Relaxed surfaces of CsC9Nb18O6 (P-31m)

Miller indices refer to the conventional cell with roughly a = 5.4 Å, c = 19.7 Å. A slab's termination, or an adsorbate's site, needn't be the most stable one. Unless it was free, the lattice is the bulk crystal's, which may come from another functional.

A (0001) slab (18 C, 2 Cs, 36 Nb and 12 O atoms), relaxed in r2SCAN:
68
Lattice="5.4273 0 0 0 9.4004 0 0 0 36.1325" pbc="T T F"
Cs 0.002 0 8.496
O 1.806 0 10.722
O 4.53 1.548 10.728
O 4.53 7.852 10.728
O 1.806 3.12 10.752
O 4.522 4.7 10.755
O 1.806 6.28 10.752
Nb 3.623 3.134 11.84
Nb 0.91 4.7 11.835
Nb 3.623 6.267 11.84
Nb 3.603 0 11.882
Nb 0.912 1.579 11.881
Nb 0.912 7.822 11.881
C 5.426 0 13.125
C 2.716 1.572 13.123
C 0 3.138 13.11
C 2.717 4.7 13.1
C 0 6.262 13.11
C 2.716 7.829 13.123
Nb 1.807 0 14.315
Nb 4.521 1.57 14.31
Nb 1.812 3.136 14.301
Nb 4.528 4.7 14.295
Nb 1.812 6.264 14.301
Nb 4.521 7.83 14.31
Nb 3.622 0 16.832
Nb 0.906 1.567 16.832
Nb 3.618 3.135 16.831
Nb 0.903 4.7 16.831
Nb 3.618 6.266 16.831
Nb 0.906 7.833 16.832
C 0.002 0 18.067
C 2.715 1.567 18.066
C 5.426 3.133 18.066
C 2.711 4.7 18.066
C 5.426 6.267 18.066
C 2.715 7.834 18.066
Nb 1.811 0 19.301
Nb 4.523 1.566 19.301
Nb 1.808 3.133 19.3
Nb 4.519 4.7 19.3
Nb 1.808 6.267 19.3
Nb 4.523 7.835 19.301
Nb 3.613 0 21.837
Nb 0.902 1.564 21.831
Nb 3.62 3.13 21.823
Nb 0.906 4.7 21.818
Nb 3.62 6.27 21.823
Nb 0.902 7.837 21.831
C 5.424 0 23.033
C 2.713 1.562 23.022
C 5.425 3.128 23.009
C 2.715 4.7 23.008
C 5.425 6.272 23.009
C 2.713 7.839 23.022
Nb 1.804 0 24.298
Nb 4.518 1.567 24.293
Nb 1.802 3.122 24.252
Nb 4.538 4.7 24.25
Nb 1.802 6.279 24.252
Nb 4.518 7.834 24.293
O 3.619 0 25.377
O 0.907 1.58 25.38
O 3.611 3.152 25.405
O 0.907 4.7 25.41
O 3.611 6.248 25.405
O 0.907 7.82 25.38
Cs 2.712 4.7 27.637

A (2-1-12) slab (36 C, 4 Cs, 72 Nb and 24 O atoms), relaxed in r2SCAN:
136
Lattice="9.4004 0 0 0 20.4845 0 0 0 29.0731" pbc="T T F"
O 3.097 7.171 8.12
O 6.304 7.171 8.12
O 0 7.539 8.652
Nb 4.7 6.245 9.005
Nb 1.575 6.356 8.997
Nb 7.826 6.356 8.997
C 0 4.818 9.204
C 3.16 4.756 9.332
C 6.24 4.756 9.332
Nb 1.554 3.5 9.924
Nb 7.846 3.5 9.924
Nb 4.7 3.438 9.954
Nb 0 0.773 10.22
Nb 3.135 0.771 10.22
Nb 6.266 0.771 10.22
C 1.568 19.809 10.492
C 4.7 19.805 10.487
C 7.832 19.809 10.492
O 1.568 6.874 10.903
O 4.7 6.858 10.865
O 7.833 6.874 10.903
Cs 0 9.428 10.911
Nb 0 18.456 11.161
Nb 3.134 18.451 11.16
Nb 6.267 18.451 11.16
Nb 4.7 15.771 11.443
Nb 0 5.449 11.485
Nb 3.124 5.471 11.483
Nb 6.276 5.471 11.483
Nb 1.565 15.776 11.455
Nb 7.835 15.776 11.455
C 0 14.381 11.785
C 3.135 14.384 11.78
C 6.265 14.384 11.78
C 1.566 4.031 11.98
C 4.7 4.044 11.985
C 7.835 4.031 11.98
Nb 0 2.646 12.517
Nb 3.133 2.651 12.514
Nb 6.268 2.651 12.514
Nb 1.578 13.018 12.514
Nb 4.7 13.014 12.508
Nb 7.823 13.018 12.514
Nb 1.566 0.009 12.712
Nb 4.7 0.006 12.708
Nb 7.834 0.009 12.712
O 0 11.611 12.935
O 3.137 11.604 12.933
O 6.263 11.604 12.933
Cs 4.7 8.835 13.24
C 0 19.063 13.236
C 3.133 19.061 13.234
C 6.267 19.061 13.234
O 0 6.08 13.529
O 3.143 6.092 13.542
O 6.258 6.092 13.542
Nb 1.565 17.631 13.753
Nb 4.7 17.627 13.751
Nb 7.835 17.631 13.753
Nb 0 15.03 13.995
Nb 3.132 15.028 13.988
Nb 6.268 15.028 13.988
Nb 1.574 4.752 14.057
Nb 4.7 4.752 14.077
Nb 7.827 4.752 14.057
C 1.569 13.621 14.506
C 4.7 13.617 14.503
C 7.831 13.621 14.506
C 0 3.272 14.57
C 3.131 3.269 14.568
C 6.269 3.269 14.568
Nb 0 12.138 14.996
Nb 3.126 12.137 15.016
Nb 6.274 12.137 15.016
Nb 1.568 1.862 15.085
Nb 4.7 1.86 15.078
Nb 7.832 1.862 15.085
Nb 0 19.747 15.322
Nb 3.135 19.743 15.32
Nb 6.266 19.743 15.32
O 1.557 10.798 15.531
O 4.7 10.809 15.544
O 7.843 10.798 15.531
Cs 0 8.055 15.833
C 1.567 18.313 15.839
C 4.7 18.311 15.837
C 7.834 18.313 15.839
O 1.563 5.285 16.14
O 4.7 5.279 16.138
O 7.838 5.285 16.14
Nb 0 16.884 16.366
Nb 3.134 16.881 16.361
Nb 6.266 16.881 16.361
Nb 0 3.876 16.565
Nb 3.122 3.872 16.559
Nb 6.278 3.872 16.559
Nb 1.567 14.239 16.559
Nb 4.7 14.243 16.556
Nb 7.833 14.239 16.559
C 0 12.845 17.088
C 3.135 12.859 17.093
C 6.266 12.859 17.093
C 1.565 2.506 17.293
C 4.7 2.509 17.288
C 7.835 2.506 17.293
Nb 0 1.119 17.63
Nb 3.135 1.114 17.618
Nb 6.265 1.114 17.618
Nb 1.576 11.419 17.59
Nb 4.7 11.441 17.588
Nb 7.824 11.419 17.59
Nb 1.567 18.923 17.913
Nb 4.7 18.918 17.912
Nb 7.834 18.923 17.913
Cs 4.7 7.462 18.163
O 0 10.031 18.208
O 3.133 10.016 18.17
O 6.268 10.016 18.17
C 0 17.569 18.586
C 3.132 17.565 18.582
C 6.269 17.565 18.582
Nb 1.566 16.119 18.853
Nb 4.7 16.117 18.853
Nb 7.835 16.119 18.853
Nb 3.146 13.39 19.149
Nb 6.254 13.39 19.149
Nb 0 13.452 19.119
C 1.54 12.133 19.741
C 7.861 12.133 19.741
C 4.7 12.072 19.869
Nb 3.126 10.534 20.076
Nb 6.275 10.534 20.076
Nb 0 10.645 20.069
O 4.7 9.35 20.421
O 1.604 9.719 20.953
O 7.797 9.719 20.953

A (2-1-13) slab (45 C, 5 Cs, 90 Nb and 30 O atoms), relaxed in r2SCAN with the first 65 atoms held:
170
Lattice="9.4004 0 0 4.7002 21.3644 0 0 0 29.1971" pbc="T T F"
Nb 4.7 15.123 12.327
Nb 7.833 15.123 12.326
Nb 10.967 15.123 12.326
Nb 6.267 17.81 12.455
Nb 9.4 17.81 12.456
Nb 12.534 17.81 12.455
C 3.133 13.683 12.711
C 6.267 13.683 12.711
C 9.4 13.679 12.709
Nb 4.7 12.179 13.062
Nb 7.827 12.175 13.072
Nb 10.973 12.175 13.072
O 3.138 5.4 13.208
O 6.262 5.4 13.208
O 9.4 5.397 13.215
Cs 4.7 8.097 13.344
O 3.138 10.795 13.48
O 6.262 10.795 13.48
O 9.4 10.798 13.473
Nb 1.573 4.019 13.616
Nb 4.7 4.015 13.626
Nb 7.827 4.019 13.616
C 3.133 2.511 13.977
C 6.267 2.511 13.977
C 9.4 2.515 13.979
Nb 4.7 19.749 14.233
Nb 7.834 19.748 14.233
Nb 10.967 19.748 14.233
Nb 1.567 1.071 14.362
Nb 4.7 1.071 14.362
Nb 7.833 1.071 14.362
C 6.267 18.262 14.599
C 9.4 18.262 14.599
C 12.534 18.262 14.599
Nb 3.133 14.089 14.835
Nb 6.267 14.089 14.835
Nb 9.4 14.089 14.836
Nb 4.7 16.776 14.964
Nb 7.834 16.776 14.964
Nb 10.967 16.776 14.964
C 4.7 12.645 15.218
C 7.834 12.649 15.22
C 10.967 12.649 15.22
Nb 3.127 11.141 15.581
Nb 6.273 11.141 15.581
Nb 9.4 11.145 15.571
O 1.562 4.366 15.717
O 4.7 4.363 15.724
O 7.838 4.366 15.717
Cs 9.4 7.063 15.853
O 4.7 9.764 15.982
O 7.838 9.76 15.989
O 10.962 9.76 15.989
Nb 3.127 2.985 16.125
Nb 6.273 2.985 16.125
Nb 9.4 2.981 16.135
C 1.567 1.477 16.486
C 4.7 1.481 16.488
C 7.834 1.477 16.486
Nb 6.267 18.714 16.742
Nb 9.4 18.714 16.742
Nb 12.534 18.714 16.742
Nb 3.133 0.037 16.871
Nb 6.267 0.037 16.871
Nb 9.4 0.037 16.87
O 3.121 7.275 8.186
O 6.279 7.275 8.186
O 9.4 7.324 8.366
Cs 4.7 9.694 8.579
C 3.133 4.553 8.846
C 6.267 4.553 8.846
Nb 4.7 6.018 8.791
Nb 1.592 6.143 8.778
Nb 7.809 6.143 8.778
C 9.4 4.59 8.867
Nb 3.132 0.445 9.377
Nb 6.269 0.445 9.377
Nb 9.4 0.452 9.372
Nb 1.566 3.197 9.363
Nb 4.7 3.167 9.378
Nb 7.835 3.197 9.363
C 6.268 20.342 9.46
C 9.4 20.341 9.455
C 12.533 20.342 9.46
Nb 6.266 16.192 9.945
Nb 9.4 16.192 9.944
Nb 12.534 16.192 9.945
Nb 4.7 18.922 9.973
Nb 7.834 18.917 9.971
Nb 10.967 18.917 9.971
C 4.7 14.755 10.079
C 7.834 14.757 10.079
C 10.967 14.757 10.079
O 1.57 6.446 10.708
O 4.7 6.43 10.715
O 7.831 6.446 10.708
Nb 3.127 13.304 10.658
Nb 6.273 13.304 10.658
Nb 9.4 13.308 10.655
Cs 9.4 9.137 10.904
O 4.7 11.856 10.931
O 7.837 11.858 10.944
O 10.964 11.858 10.944
Nb 3.126 4.983 11.124
Nb 6.274 4.983 11.124
Nb 9.4 4.978 11.144
C 1.562 3.503 11.468
C 4.7 3.506 11.477
C 7.838 3.503 11.468
Nb 6.267 20.788 11.742
Nb 9.4 20.79 11.737
Nb 12.533 20.788 11.742
Nb 9.4 2.071 11.849
Nb 3.128 2.073 11.854
Nb 6.272 2.073 11.854
C 4.7 19.288 12.101
C 7.834 19.287 12.1
C 10.967 19.287 12.1
C 4.7 17.239 17.095
C 7.833 17.239 17.097
C 10.968 17.239 17.097
Nb 4.7 13.092 17.338
Nb 7.829 13.091 17.339
Nb 10.971 13.091 17.339
Nb 6.266 15.741 17.456
Nb 9.4 15.743 17.461
Nb 12.534 15.741 17.456
C 3.136 11.662 17.727
C 6.265 11.662 17.727
C 9.4 11.654 17.724
Nb 4.7 10.192 18.071
Nb 7.823 10.181 18.08
Nb 10.977 10.181 18.08
O 3.146 3.294 18.232
O 6.255 3.294 18.232
O 9.4 3.274 18.22
Cs 4.7 5.986 18.352
Nb 1.567 1.873 18.537
Nb 4.7 1.852 18.54
Nb 7.833 1.873 18.537
O 3.134 8.729 18.528
O 6.266 8.729 18.528
O 9.4 8.744 18.557
C 3.135 0.404 19.116
C 6.266 0.404 19.116
C 9.4 0.412 19.11
Nb 4.7 17.612 19.223
Nb 7.833 17.616 19.225
Nb 10.968 17.616 19.225
Nb 6.267 20.343 19.256
Nb 9.4 20.335 19.26
Nb 12.534 20.343 19.256
C 6.268 16.193 19.736
C 9.4 16.196 19.741
C 12.533 16.193 19.736
Nb 3.147 11.982 19.83
Nb 6.253 11.982 19.83
Nb 9.4 12.045 19.81
Nb 4.7 14.723 19.825
Nb 7.835 14.723 19.823
Nb 10.965 14.723 19.823
C 7.857 10.673 20.295
C 10.944 10.673 20.295
C 4.7 10.599 20.411
Nb 3.129 9.043 20.464
Nb 6.271 9.043 20.464
Nb 9.4 9.15 20.468
O 4.7 7.849 20.732
O 7.804 8.147 21.244
O 10.997 8.147 21.244

A (2-1-11) slab (36 C, 4 Cs, 72 Nb and 24 O atoms), relaxed in r2SCAN with the first 59 atoms held:
136
Lattice="9.4004 0 0 4.7002 19.938 0 0 0 28.728" pbc="T T F"
C 1.567 4.538 12.35
C 7.834 4.538 12.35
C 4.7 4.542 12.35
Nb 4.7 18.222 12.404
Nb 7.834 18.222 12.404
Nb 10.967 18.222 12.404
O 3.138 12.06 12.473
O 6.262 12.06 12.473
O 9.4 12.061 12.465
Cs 4.7 9.415 13.02
Nb 6.267 15.589 12.955
Nb 9.4 15.589 12.955
Nb 12.534 15.589 12.955
Nb 3.133 3.241 13.085
Nb 6.267 3.241 13.085
Nb 9.4 3.241 13.084
Nb 1.567 0.608 13.636
Nb 4.7 0.608 13.636
Nb 7.834 0.608 13.636
O 3.138 6.77 13.567
O 6.262 6.77 13.567
O 9.4 6.769 13.575
C 4.7 14.288 13.689
C 7.834 14.292 13.69
C 10.967 14.292 13.69
Nb 1.573 5.537 14.31
Nb 4.7 5.535 14.32
Nb 7.827 5.537 14.31
Nb 3.127 12.924 14.419
Nb 6.273 12.924 14.419
Nb 9.4 12.925 14.408
C 4.7 19.199 14.364
C 7.834 19.199 14.364
C 10.967 19.199 14.364
C 3.133 4.168 15.038
C 6.267 4.168 15.038
C 9.4 4.173 15.039
Nb 6.267 17.853 15.092
Nb 9.4 17.853 15.092
Nb 12.534 17.853 15.092
O 4.7 11.692 15.153
O 7.838 11.691 15.161
O 10.962 11.691 15.161
Nb 4.7 15.22 15.644
Nb 7.833 15.22 15.643
Nb 10.967 15.22 15.643
Cs 9.4 9.046 15.708
Nb 1.567 2.871 15.773
Nb 4.7 2.871 15.773
Nb 7.833 2.871 15.773
Nb 3.134 0.238 16.324
Nb 6.267 0.238 16.324
Nb 9.4 0.238 16.324
O 1.562 6.401 16.255
O 4.7 6.4 16.263
O 7.838 6.401 16.255
C 6.267 13.923 16.378
C 9.4 13.919 16.378
C 12.534 13.923 16.378
O 3.088 6.995 8.036
O 6.312 6.995 8.036
O 9.4 7.471 8.546
Nb 1.578 6.347 9.048
Nb 7.822 6.347 9.048
Nb 4.7 6.221 9.072
C 9.4 4.855 9.491
C 3.161 4.807 9.621
C 6.239 4.807 9.621
Nb 4.7 3.6 10.447
Nb 1.554 3.66 10.402
Nb 7.847 3.66 10.402
Nb 4.7 15.965 10.498
Nb 7.835 15.966 10.503
Nb 10.965 15.966 10.503
Cs 9.4 9.672 10.569
O 4.7 7.132 10.813
O 7.83 7.157 10.853
O 10.971 7.157 10.853
C 6.265 14.628 10.869
C 9.4 14.623 10.872
C 12.536 14.628 10.869
Nb 3.133 0.985 11.082
Nb 6.267 0.985 11.082
Nb 9.4 0.992 11.087
Nb 9.4 5.845 11.649
Nb 3.125 5.863 11.631
Nb 6.275 5.863 11.631
C 6.268 19.554 11.6
C 9.4 19.552 11.595
C 12.532 19.554 11.6
Nb 4.7 13.4 11.804
Nb 7.823 13.399 11.807
Nb 10.977 13.399 11.807
Nb 3.123 5.059 16.921
Nb 6.278 5.059 16.921
Nb 9.4 5.059 16.928
C 6.268 18.841 17.028
C 9.4 18.84 17.03
C 12.533 18.841 17.028
Nb 4.7 12.593 17.074
Nb 7.816 12.573 17.063
Nb 10.984 12.573 17.063
O 3.128 11.265 17.841
O 6.273 11.265 17.841
Nb 4.7 17.453 17.753
Nb 7.832 17.453 17.751
Nb 10.968 17.453 17.751
C 1.565 3.809 17.855
C 4.7 3.812 17.852
C 7.835 3.809 17.855
O 9.4 11.28 17.895
Cs 4.7 8.753 18.113
Nb 3.134 2.445 18.323
Nb 6.267 2.445 18.323
Nb 9.4 2.45 18.332
Nb 9.4 14.819 18.333
Nb 6.255 14.793 18.371
Nb 12.545 14.793 18.371
Nb 6.27 19.732 18.993
Nb 9.4 19.73 18.998
Nb 12.531 19.732 18.993
C 7.867 13.551 19.058
C 10.934 13.551 19.058
C 4.7 13.52 19.243
Nb 9.4 12.136 19.645
Nb 3.153 12.053 19.654
Nb 6.247 12.053 19.654
C 4.7 18.508 19.84
C 7.828 18.496 19.844
C 10.972 18.496 19.844
O 4.7 10.894 20.154
Nb 6.256 17.133 20.195
Nb 9.4 17.144 20.195
Nb 12.544 17.133 20.195
O 7.799 11.41 20.664
O 11.002 11.41 20.664

A (2-1-11) slab (36 C, 4 Cs, 72 Nb and 24 O atoms), relaxed in r2SCAN with the first 75 atoms held:
136
Lattice="9.4004 0 0 4.7002 19.938 0 0 0 31.4164" pbc="T T F"
Cs 4.7 9.415 13.02
Nb 6.267 15.589 12.955
Nb 9.4 15.589 12.955
Nb 12.534 15.589 12.955
Nb 3.133 3.241 13.085
Nb 6.267 3.241 13.085
Nb 9.4 3.241 13.084
Nb 1.567 0.608 13.636
Nb 4.7 0.608 13.636
Nb 7.834 0.608 13.636
O 3.138 6.77 13.567
O 6.262 6.77 13.567
O 9.4 6.769 13.575
C 4.7 14.288 13.689
C 7.834 14.292 13.69
C 10.967 14.292 13.69
Nb 1.573 5.537 14.31
Nb 4.7 5.535 14.32
Nb 7.827 5.537 14.31
Nb 3.127 12.924 14.419
Nb 6.273 12.924 14.419
Nb 9.4 12.925 14.408
C 4.7 19.199 14.364
C 7.834 19.199 14.364
C 10.967 19.199 14.364
C 3.133 4.168 15.038
C 6.267 4.168 15.038
C 9.4 4.173 15.039
Nb 6.267 17.853 15.092
Nb 9.4 17.853 15.092
Nb 12.534 17.853 15.092
O 4.7 11.692 15.153
O 7.838 11.691 15.161
O 10.962 11.691 15.161
Nb 4.7 15.22 15.644
Nb 7.833 15.22 15.643
Nb 10.967 15.22 15.643
Cs 9.4 9.046 15.708
Nb 1.567 2.871 15.773
Nb 4.7 2.871 15.773
Nb 7.833 2.871 15.773
Nb 3.134 0.238 16.324
Nb 6.267 0.238 16.324
Nb 9.4 0.238 16.324
O 1.562 6.401 16.255
O 4.7 6.4 16.263
O 7.838 6.401 16.255
C 6.267 13.923 16.378
C 9.4 13.919 16.378
C 12.534 13.923 16.378
Nb 3.127 5.168 16.998
Nb 6.273 5.168 16.998
Nb 9.4 5.166 17.009
Nb 4.7 12.556 17.096
Nb 7.827 12.554 17.107
Nb 10.973 12.554 17.107
C 6.267 18.83 17.052
C 9.4 18.83 17.052
C 12.534 18.83 17.052
C 1.567 3.799 17.727
C 4.7 3.803 17.727
C 7.834 3.799 17.727
O 3.138 11.321 17.85
O 6.262 11.321 17.85
O 9.4 11.322 17.842
Nb 4.7 17.484 17.781
Nb 7.834 17.484 17.78
Nb 10.967 17.484 17.78
Nb 6.267 14.851 18.332
Nb 9.4 14.851 18.332
Nb 12.534 14.851 18.332
Cs 4.7 8.676 18.397
Nb 3.133 2.502 18.462
Nb 6.267 2.502 18.462
Nb 9.4 2.502 18.461
O 3.101 7.095 8.098
O 6.299 7.095 8.098
O 9.4 7.427 8.467
Nb 1.592 6.329 9.054
Nb 4.7 6.258 9.083
Nb 7.808 6.329 9.054
C 9.4 4.85 9.516
C 3.155 4.82 9.599
C 6.245 4.82 9.599
Cs 9.4 9.698 10.08
Nb 4.7 3.623 10.432
Nb 1.558 3.656 10.401
Nb 7.842 3.656 10.401
O 4.7 7.143 10.839
O 7.84 7.161 10.842
O 10.961 7.161 10.842
Nb 3.134 0.999 11.091
Nb 6.266 0.999 11.091
Nb 9.4 1.004 11.087
Nb 3.122 5.85 11.635
Nb 6.278 5.85 11.635
C 6.269 19.533 11.563
C 9.4 19.53 11.563
C 12.532 19.533 11.563
Nb 9.4 5.842 11.655
C 1.564 4.511 12.354
C 4.7 4.524 12.356
C 7.836 4.511 12.354
Nb 4.7 18.275 12.41
Nb 7.834 18.27 12.41
Nb 10.967 18.27 12.41
Nb 9.4 19.749 19.01
Nb 6.266 19.752 19.011
Nb 12.534 19.752 19.011
C 4.7 13.571 19.063
C 7.845 13.578 19.065
C 10.956 13.578 19.065
Nb 3.117 12.247 19.782
Nb 6.283 12.247 19.782
Nb 9.4 12.21 19.769
C 4.7 18.491 19.858
C 7.834 18.491 19.856
C 10.967 18.491 19.856
Nb 6.271 17.083 20.321
Nb 9.4 17.083 20.34
Nb 12.53 17.083 20.321
O 4.7 10.922 20.514
O 7.834 10.969 20.601
O 10.967 10.969 20.601
Nb 4.7 14.392 21.028
Nb 7.819 14.448 21.001
Nb 10.982 14.448 21.001
C 9.4 13.28 21.682
C 3.129 13.216 21.909
C 6.271 13.216 21.909
Nb 4.7 11.679 22.318
Nb 7.788 11.759 22.385
Nb 11.013 11.759 22.385
O 3.121 10.715 23.043
O 6.279 10.715 23.043
O 9.4 11.369 23.472

A (11-20) slab (36 C, 4 Cs, 72 Nb and 24 O atoms), relaxed in r2SCAN:
136
Lattice="9.4004 0 0 0 19.7525 0 0 0 28.1445" pbc="T T F"
O 1.594 7.049 8.194
O 7.806 7.049 8.194
O 4.7 7.566 8.602
Nb 3.154 6.474 9.247
Nb 6.246 6.474 9.247
Nb 0 1.362 9.332
Nb 3.146 1.356 9.305
Nb 6.254 1.356 9.305
Nb 0 6.417 9.269
Nb 0 16.152 9.338
Nb 3.135 16.163 9.352
Nb 6.265 16.163 9.352
C 4.7 5.065 9.808
C 1.574 0.098 9.883
C 4.7 0.085 9.885
C 7.826 0.098 9.883
C 1.562 14.91 9.925
C 4.7 14.911 9.936
C 7.839 14.91 9.925
C 1.533 5.059 9.989
C 7.867 5.059 9.989
Cs 4.7 9.915 10.408
Nb 3.137 3.848 10.769
Nb 6.263 3.848 10.769
Nb 0 3.853 10.828
Nb 0 18.623 10.782
Nb 3.132 18.627 10.794
Nb 6.268 18.627 10.794
O 0 7.434 10.921
O 3.131 7.444 10.964
O 6.269 7.444 10.964
Nb 0 13.799 10.996
Nb 3.117 13.806 10.991
Nb 6.284 13.806 10.991
Nb 1.564 1.3 11.846
Nb 4.7 1.299 11.843
Nb 7.836 1.3 11.846
O 1.563 12.548 11.776
O 7.837 12.548 11.776
O 4.7 12.553 11.761
Nb 1.59 6.223 11.885
Nb 4.7 6.197 11.861
Nb 7.81 6.223 11.885
Nb 1.568 16.113 11.91
Nb 4.7 16.12 11.916
Nb 7.833 16.113 11.91
C 3.132 4.908 12.646
C 6.269 4.908 12.646
C 0 0.014 12.703
C 3.133 0.017 12.707
C 6.268 0.017 12.707
C 0 4.945 12.685
Cs 0 9.936 12.747
C 0 14.887 12.777
C 3.128 14.891 12.774
C 6.272 14.891 12.774
Nb 1.567 3.723 13.537
Nb 4.7 3.727 13.529
Nb 7.833 3.723 13.537
Nb 4.7 13.584 13.6
Nb 1.567 18.529 13.573
Nb 4.7 18.536 13.574
Nb 7.834 18.529 13.573
O 1.544 7.35 13.7
O 4.7 7.337 13.675
O 7.856 7.35 13.7
Nb 1.57 13.59 13.651
Nb 7.831 13.59 13.651
O 3.156 12.403 14.444
O 6.244 12.403 14.444
Nb 0 6.169 14.544
Nb 3.13 6.163 14.494
Nb 6.27 6.163 14.494
O 0 12.416 14.469
Nb 0 1.217 14.57
Nb 3.134 1.224 14.572
Nb 6.267 1.224 14.572
Nb 0 16.025 14.616
Nb 3.133 16.029 14.607
Nb 6.268 16.029 14.607
C 1.572 4.861 15.371
C 4.7 4.865 15.367
C 7.829 4.861 15.371
Cs 4.7 9.817 15.398
C 1.567 19.735 15.438
C 4.7 19.738 15.442
C 7.833 19.735 15.438
C 1.568 14.845 15.498
C 4.7 14.807 15.459
C 7.832 14.845 15.498
Nb 0 3.633 16.228
Nb 3.133 3.639 16.234
Nb 6.268 3.639 16.234
Nb 3.11 13.529 16.26
Nb 6.29 13.529 16.26
Nb 0 13.556 16.283
Nb 0 18.454 16.302
Nb 3.136 18.452 16.299
Nb 6.265 18.452 16.299
O 0 7.2 16.383
O 3.137 7.204 16.368
O 6.263 7.204 16.368
Nb 4.7 5.954 17.148
Nb 1.584 5.947 17.154
Nb 7.817 5.947 17.154
O 1.569 12.308 17.181
O 4.7 12.318 17.224
O 7.832 12.308 17.181
Nb 4.7 15.899 17.317
Nb 1.568 1.125 17.35
Nb 4.7 1.129 17.363
Nb 7.832 1.125 17.35
Nb 1.563 15.904 17.375
Nb 7.838 15.904 17.375
Cs 0 9.837 17.736
C 0 4.842 18.209
C 3.139 4.843 18.22
C 6.262 4.843 18.22
C 3.167 14.693 18.155
C 6.234 14.693 18.155
C 0 14.687 18.336
C 0 19.667 18.259
C 3.126 19.654 18.262
C 6.274 19.654 18.262
Nb 1.565 3.59 18.793
Nb 4.7 3.601 18.806
Nb 7.835 3.59 18.793
Nb 1.554 18.397 18.839
Nb 4.7 18.391 18.812
Nb 7.846 18.397 18.839
Nb 1.546 13.278 18.897
Nb 4.7 13.336 18.876
Nb 7.854 13.278 18.897
O 0 12.186 19.542
O 3.106 12.704 19.951
O 6.294 12.704 19.951

A (11-21) slab (36 C, 4 Cs, 72 Nb and 24 O atoms), relaxed in r2SCAN with the first 67 atoms held:
136
Lattice="9.4004 0 0 -4.7002 19.938 0 0 0 30.0304" pbc="T T F"
Nb 1.567 1.839 12.607
Nb 4.7 1.839 12.607
Nb 7.834 1.839 12.607
Nb -1.573 14.279 12.727
Nb 1.573 14.279 12.727
Nb 4.7 14.277 12.717
C 3.133 5.646 12.997
C 6.267 5.646 12.997
C 0 5.65 12.996
Nb -3.133 16.821 13.288
Nb 0 16.821 13.288
Nb 3.133 16.821 13.288
O -1.562 8.124 13.567
O 1.562 8.124 13.567
O 4.7 8.125 13.575
C 0 0.739 13.671
C 3.133 0.739 13.671
C 6.267 0.739 13.671
O 0 13.291 13.767
O 3.138 13.292 13.775
O 6.262 13.292 13.775
Nb 1.567 4.595 14.054
Nb 4.7 4.595 14.054
Nb 7.833 4.595 14.054
C -1.567 15.77 14.345
C 1.567 15.77 14.345
C 4.7 15.765 14.346
Nb 0 7.138 14.625
Nb 3.127 7.136 14.615
Nb 6.273 7.136 14.615
Nb -3.134 19.577 14.735
Nb 0 19.577 14.735
Nb 3.134 19.577 14.735
Cs 4.7 10.892 15.015
Nb 0 2.208 15.295
Nb 3.134 2.208 15.295
Nb 6.267 2.208 15.295
Nb -3.127 14.648 15.416
Nb 0 14.647 15.405
Nb 3.127 14.648 15.416
C 1.567 6.015 15.685
C 4.7 6.019 15.685
C 7.834 6.015 15.685
Nb -1.567 17.19 15.976
Nb 1.567 17.19 15.976
Nb 4.7 17.19 15.976
O 0 8.494 16.263
O 3.138 8.493 16.255
O 6.262 8.493 16.255
C 1.567 1.108 16.359
C 4.7 1.108 16.359
C 7.834 1.108 16.359
O -1.562 13.661 16.464
O 1.562 13.661 16.464
O 4.7 13.66 16.456
Nb 0 4.964 16.742
Nb 3.133 4.964 16.743
Nb 6.267 4.964 16.743
C -3.133 16.139 17.034
C 0 16.135 17.034
C 3.133 16.139 17.034
Nb -1.573 7.506 17.303
Nb 1.573 7.506 17.303
Nb 4.7 7.507 17.314
Nb 0 0.008 17.424
Nb 3.134 0.008 17.424
Nb 6.267 0.008 17.424
O -1.552 7.162 8.291
O 1.552 7.162 8.291
O 4.7 7.361 8.37
Nb 0 6.622 9.311
Cs 4.7 9.984 9.28
Nb 3.169 6.496 9.396
Nb 6.231 6.496 9.396
Nb 0 1.515 10.165
Nb 3.135 1.519 10.153
Nb 6.265 1.519 10.153
C 4.7 5.231 10.182
C 1.556 5.3 10.284
C 7.845 5.3 10.284
O 0 7.822 10.849
Nb -1.567 16.443 10.817
Nb 1.567 16.443 10.817
Nb 4.7 16.437 10.813
C 1.571 0.32 10.877
C 4.7 0.326 10.882
C 7.83 0.32 10.877
O 3.143 7.806 10.863
O 6.257 7.806 10.863
Nb 0 4.273 11.311
Nb 3.144 4.25 11.333
Nb 6.257 4.25 11.333
C -3.134 15.256 11.528
C 0 15.258 11.533
C 3.134 15.256 11.528
Nb -1.572 6.749 11.981
Nb 1.572 6.749 11.981
Nb 4.7 6.75 11.967
Nb -1.567 19.219 11.973
Nb 1.567 19.219 11.973
Nb 4.7 19.218 11.975
Cs 0 10.419 12.656
Cs 0 11.408 17.644
Nb 1.568 2.567 18.057
Nb 4.7 2.563 18.068
Nb 7.832 2.567 18.057
Nb -1.593 15.043 18.069
Nb 1.593 15.043 18.069
Nb 4.7 15.001 18.063
C 0 6.527 18.496
C 3.133 6.519 18.498
C 6.267 6.519 18.498
Nb -3.125 17.528 18.699
Nb 0 17.502 18.717
Nb 3.125 17.528 18.699
O 0 13.969 19.127
C 0 1.528 19.156
C 3.13 1.514 19.154
C 6.27 1.514 19.154
Nb 1.563 5.337 19.211
Nb 4.7 5.331 19.213
Nb 7.837 5.337 19.211
O -3.137 14.016 19.197
O 3.137 14.016 19.197
C 4.7 16.513 19.608
Nb 1.567 0.342 19.885
Nb 4.7 0.289 19.858
Nb 7.834 0.342 19.885
C -1.568 16.51 19.855
C 1.568 16.51 19.855
Nb 0 15.207 20.639
Nb -3.059 15.236 20.722
Nb 3.059 15.236 20.722
O -1.586 14.424 21.643
O 1.586 14.424 21.643
O 4.7 15.184 21.842
